Relaxed structures from a DFT study of BH2N(C(CH3)(NCH(CH3)2))(CH(CH3)2) adsorbed on Co(0001)

They can include metastable forms and reference structures, such as a clean host or a free molecule. Learned potentials proposed many of the starting structures, and made any amorphous part.

A slab (BC8Co100H19N2, net moment 164.4 μB), relaxed in rev-vdW-DF2 with the first 50 atoms held:
130
Lattice="12.3913 0 0 -6.1956 10.7311 0 0 0 25" pbc="T T F"
Co 0 1.431 6
Co 2.478 1.431 6
Co 4.956 1.431 6
Co 7.435 1.431 6
Co 9.913 1.431 6
Co -1.239 3.577 6
Co 1.239 3.577 6
Co 3.717 3.577 6
Co 6.196 3.577 6
Co 8.674 3.577 6
Co -2.478 5.723 6
Co 0 5.723 6
Co 2.478 5.723 6
Co 4.957 5.723 6
Co 7.435 5.723 6
Co -3.717 7.87 6
Co -1.239 7.87 6
Co 1.239 7.87 6
Co 3.717 7.87 6
Co 6.196 7.87 6
Co -4.957 10.016 6
Co -2.478 10.016 6
Co 0 10.016 6
Co 2.478 10.016 6
Co 4.957 10.016 6
Co 1.239 0.715 8.001
Co 3.717 0.715 8.001
Co 6.196 0.715 8.001
Co 8.674 0.715 8.001
Co 11.152 0.715 8.001
Co 0 2.862 8.001
Co 2.478 2.862 8.001
Co 4.957 2.862 8.001
Co 7.435 2.862 8.001
Co 9.913 2.862 8.001
Co -1.239 5.008 8.001
Co 1.239 5.008 8.001
Co 3.717 5.008 8.001
Co 6.196 5.008 8.001
Co 8.674 5.008 8.001
Co -2.478 7.154 8.001
Co 0 7.154 8.001
Co 2.478 7.154 8.001
Co 4.957 7.154 8.001
Co 7.435 7.154 8.001
Co -3.717 9.3 8.001
Co -1.239 9.3 8.001
Co 1.239 9.3 8.001
Co 3.717 9.3 8.001
Co 6.196 9.3 8.001
Co 2.473 1.446 10.049
Co 4.955 1.43 10.034
Co 7.433 1.431 10.041
Co 9.908 1.428 10.031
Co 6.195 3.58 10.037
Co 8.673 3.58 10.036
Co -2.481 5.722 10.036
Co 0.002 5.723 10.032
Co 4.95 5.718 10.04
Co 7.432 5.725 10.044
Co -3.72 7.868 10.045
Co -1.244 7.87 10.042
Co 1.236 7.87 10.038
Co 3.72 7.869 10.037
Co 6.197 7.867 10.044
Co -4.959 10.016 10.037
Co -2.483 10.014 10.037
Co -0.003 10.015 10.04
Co 2.477 10.014 10.041
Co 4.96 10.012 10.033
Co -0.001 1.453 10.06
Co -1.22 3.566 10.063
Co 1.222 3.574 10.106
Co 3.7 3.579 10.068
Co 2.479 5.715 10.06
Co 1.232 0.682 11.964
Co 3.723 0.694 11.959
Co 6.199 0.711 11.98
Co 8.665 0.712 11.98
Co 11.14 0.688 11.954
Co 4.989 2.845 11.96
Co 7.435 2.861 11.982
Co 9.89 2.858 11.955
Co -1.255 5.022 11.957
Co 3.756 5.026 12.037
Co 6.213 5.008 11.979
Co 8.672 5.01 11.982
Co 1.217 5.071 12.024
Co -2.484 7.156 11.985
Co -0.014 7.181 11.974
Co 2.482 7.206 11.966
Co 4.965 7.168 11.976
Co 7.434 7.153 11.989
Co -3.72 9.291 11.983
Co -1.242 9.302 11.984
Co 1.233 9.312 11.985
Co 3.719 9.308 11.982
Co 6.194 9.294 11.986
Co -0.009 2.836 12.149
Co 2.469 2.835 12.062
B 2.465 4.407 13.515
H 3.58 5.041 13.728
H 1.419 5.161 13.705
H 10.423 2.597 13.903
H 4.371 2.747 14.116
N 0.059 2.782 14.184
N 2.372 3.132 14.308
H 3.191 0.567 14.396
C -1.302 2.668 14.796
H 11.193 0.506 14.886
C 3.64 2.625 14.945
C 1.117 2.897 14.929
H -1.571 4.817 14.89
C 3.601 1.133 15.251
H 4.627 0.775 15.423
C 10.854 1.343 15.519
C -1.771 3.932 15.515
H 9.773 1.217 15.682
H 9.53 3.87 15.656
H 4.112 4.545 15.875
H 3.005 0.879 16.14
C 4.191 3.471 16.097
H 5.26 3.236 16.212
C 1.111 2.961 16.431
H 11.357 1.263 16.493
H -1.311 4.09 16.5
H 1.434 3.969 16.74
H 1.818 2.246 16.865
H 0.13 2.766 16.856
H 3.703 3.27 17.06

A slab (BC8Co100H19N2, net moment 163.3 μB), relaxed in rev-vdW-DF2 with the first 50 atoms held:
130
Lattice="12.3913 0 0 -6.1956 10.7311 0 0 0 25" pbc="T T F"
Co 0 1.431 6
Co 2.478 1.431 6
Co 4.956 1.431 6
Co 7.435 1.431 6
Co 9.913 1.431 6
Co -1.239 3.577 6
Co 1.239 3.577 6
Co 3.717 3.577 6
Co 6.196 3.577 6
Co 8.674 3.577 6
Co -2.478 5.723 6
Co 0 5.723 6
Co 2.478 5.723 6
Co 4.957 5.723 6
Co 7.435 5.723 6
Co -3.717 7.87 6
Co -1.239 7.87 6
Co 1.239 7.87 6
Co 3.717 7.87 6
Co 6.196 7.87 6
Co -4.957 10.016 6
Co -2.478 10.016 6
Co 0 10.016 6
Co 2.478 10.016 6
Co 4.957 10.016 6
Co 1.239 0.715 8.001
Co 3.717 0.715 8.001
Co 6.196 0.715 8.001
Co 8.674 0.715 8.001
Co 11.152 0.715 8.001
Co 0 2.862 8.001
Co 2.478 2.862 8.001
Co 4.957 2.862 8.001
Co 7.435 2.862 8.001
Co 9.913 2.862 8.001
Co -1.239 5.008 8.001
Co 1.239 5.008 8.001
Co 3.717 5.008 8.001
Co 6.196 5.008 8.001
Co 8.674 5.008 8.001
Co -2.478 7.154 8.001
Co 0 7.154 8.001
Co 2.478 7.154 8.001
Co 4.957 7.154 8.001
Co 7.435 7.154 8.001
Co -3.717 9.3 8.001
Co -1.239 9.3 8.001
Co 1.239 9.3 8.001
Co 3.717 9.3 8.001
Co 6.196 9.3 8.001
Co -0.006 1.431 10.037
Co 2.479 1.444 10.042
Co 4.95 1.446 10.04
Co -1.243 3.573 10.042
Co 1.236 3.575 10.037
Co 6.197 3.574 10.034
Co 8.676 3.574 10.041
Co -2.477 5.727 10.037
Co -0.003 5.725 10.026
Co 2.487 5.722 10.044
Co 7.439 5.726 10.03
Co -3.719 7.878 10.038
Co -1.247 7.878 10.034
Co 1.236 7.879 10.019
Co 6.188 7.865 10.031
Co -4.957 10.023 10.031
Co -2.483 10.027 10.043
Co -0.008 10.027 10.024
Co 4.942 10.008 10.042
Co 7.447 1.421 10.054
Co 9.9 1.42 10.065
Co 3.714 3.607 10.067
Co 4.947 5.725 10.083
Co 3.726 7.863 10.068
Co 2.477 10.013 10.066
Co 6.222 9.289 11.944
Co 1.253 0.727 11.971
Co 3.706 0.734 11.986
Co 6.161 0.74 11.961
Co 11.176 0.716 11.969
Co 0.002 2.863 11.98
Co 2.482 2.89 11.986
Co 4.945 2.889 11.979
Co 7.446 2.851 11.973
Co 9.918 2.867 11.986
Co -1.242 5.001 11.981
Co 1.219 4.998 11.954
Co 6.248 4.976 11.967
Co 8.695 5.003 11.97
Co -0.036 7.134 11.952
Co -2.483 7.152 11.983
Co 2.418 7.168 11.986
Co 7.456 7.155 11.964
Co -3.722 9.308 11.984
Co -1.273 9.305 11.97
Co 1.157 9.281 11.982
Co 3.751 9.256 12.038
Co 8.684 0.711 12.08
Co 3.706 5.101 12.134
Co 5.024 7.117 12.071
B 2.371 9.826 13.548
H 1.129 9.398 13.623
N 4.09 6.478 13.708
H 8.654 0.29 13.925
C 2.981 7.384 13.873
N 3.378 8.838 14.03
H 5.526 10.623 13.992
H 6.465 4.96 14.157
H 4.312 3.711 14.495
H 1.398 6.022 14.468
H 6.633 6.651 14.72
C 1.872 6.947 14.83
C 6.136 5.691 14.929
H 1.093 7.716 14.903
C 4.621 5.815 14.954
C 5.011 10.533 14.971
H 10.492 0.631 15.07
H 5.141 8.404 15.066
C 4.351 9.169 15.129
H 2.895 4.482 15.242
C 3.991 4.45 15.25
H 5.787 10.65 15.742
H 4.36 6.491 15.786
H 2.249 6.747 15.847
H 6.502 5.299 15.891
H 4.324 4.093 16.238
C 3.67 9.121 16.505
H 2.825 9.827 16.532
H 3.294 8.128 16.77
H 4.391 9.423 17.278

A slab (BC8Co100H19N2, net moment 164.4 μB), relaxed in rev-vdW-DF2 with the first 50 atoms held:
130
Lattice="12.3913 0 0 -6.1956 10.7311 0 0 0 25" pbc="T T F"
Co 0 1.431 6
Co 2.478 1.431 6
Co 4.956 1.431 6
Co 7.435 1.431 6
Co 9.913 1.431 6
Co -1.239 3.577 6
Co 1.239 3.577 6
Co 3.717 3.577 6
Co 6.196 3.577 6
Co 8.674 3.577 6
Co -2.478 5.723 6
Co 0 5.723 6
Co 2.478 5.723 6
Co 4.957 5.723 6
Co 7.435 5.723 6
Co -3.717 7.87 6
Co -1.239 7.87 6
Co 1.239 7.87 6
Co 3.717 7.87 6
Co 6.196 7.87 6
Co -4.957 10.016 6
Co -2.478 10.016 6
Co 0 10.016 6
Co 2.478 10.016 6
Co 4.957 10.016 6
Co 1.239 0.715 8.001
Co 3.717 0.715 8.001
Co 6.196 0.715 8.001
Co 8.674 0.715 8.001
Co 11.152 0.715 8.001
Co 0 2.862 8.001
Co 2.478 2.862 8.001
Co 4.957 2.862 8.001
Co 7.435 2.862 8.001
Co 9.913 2.862 8.001
Co -1.239 5.008 8.001
Co 1.239 5.008 8.001
Co 3.717 5.008 8.001
Co 6.196 5.008 8.001
Co 8.674 5.008 8.001
Co -2.478 7.154 8.001
Co 0 7.154 8.001
Co 2.478 7.154 8.001
Co 4.957 7.154 8.001
Co 7.435 7.154 8.001
Co -3.717 9.3 8.001
Co -1.239 9.3 8.001
Co 1.239 9.3 8.001
Co 3.717 9.3 8.001
Co 6.196 9.3 8.001
Co -0.001 1.423 10.025
Co 2.48 1.43 10.039
Co 4.957 1.429 10.039
Co 7.435 1.425 10.039
Co 1.24 3.579 10.033
Co 3.716 3.579 10.04
Co 6.195 3.577 10.027
Co -0.004 5.723 10.04
Co 2.474 5.729 10.041
Co 4.947 5.73 10.034
Co -1.247 7.863 10.044
Co 1.237 7.873 10.043
Co 3.713 7.873 10.045
Co 6.199 7.865 10.04
Co -4.959 10.011 10.036
Co -2.477 10.014 10.04
Co -0.001 10.011 10.043
Co 2.479 10.021 10.045
Co 4.949 10.015 10.037
Co 9.908 1.457 10.068
Co -1.258 3.568 10.062
Co 8.689 3.574 10.071
Co -2.492 5.723 10.07
Co 7.44 5.727 10.057
Co -3.717 7.862 10.067
Co 0.037 2.841 11.939
Co 6.139 4.997 11.946
Co 1.244 0.714 11.969
Co 3.72 0.723 11.986
Co 6.188 0.707 11.981
Co 8.676 0.718 11.987
Co 11.153 0.706 11.962
Co 7.407 2.828 11.955
Co 2.487 2.861 11.983
Co 4.943 2.855 11.973
Co -1.197 5.008 11.97
Co 1.252 5.011 11.976
Co 3.702 5.008 11.983
Co 8.62 4.979 12.034
Co -2.445 7.166 12.046
Co 0.022 7.164 11.98
Co 2.477 7.158 11.99
Co 4.934 7.16 11.977
Co 7.399 7.187 12.038
Co -3.716 9.341 11.97
Co -1.233 9.312 11.98
Co 1.241 9.305 11.989
Co 3.711 9.305 11.989
Co 6.183 9.318 11.976
Co 9.922 2.893 12.155
B -3.715 6.474 13.528
H 7.618 7.18 13.748
H -2.614 7.103 13.768
H -0.532 2.149 13.921
N 10.342 3.525 14.11
H 6.527 4.913 14.08
N 8.599 5.094 14.121
H 7.549 2.592 14.308
C 9.775 4.522 14.716
C -0.954 2.741 14.768
H 0.512 4.366 14.762
C 7.315 4.704 14.838
H 10.042 1.129 15.195
C 7.273 3.223 15.174
H 1.094 2.812 15.37
C 0.23 3.495 15.375
H 6.25 2.947 15.469
C 10.818 1.713 15.713
H -1.166 5.622 15.851
H 7.115 6.635 15.851
H 7.951 2.972 16.005
C -2.157 5.17 15.996
H 11.6 1.019 16.055
C 6.984 5.564 16.059
H 5.926 5.401 16.316
H -2.846 5.968 16.283
H 0.064 3.816 16.412
H 10.372 2.189 16.601
H -2.079 4.449 16.822
H 7.582 5.289 16.94
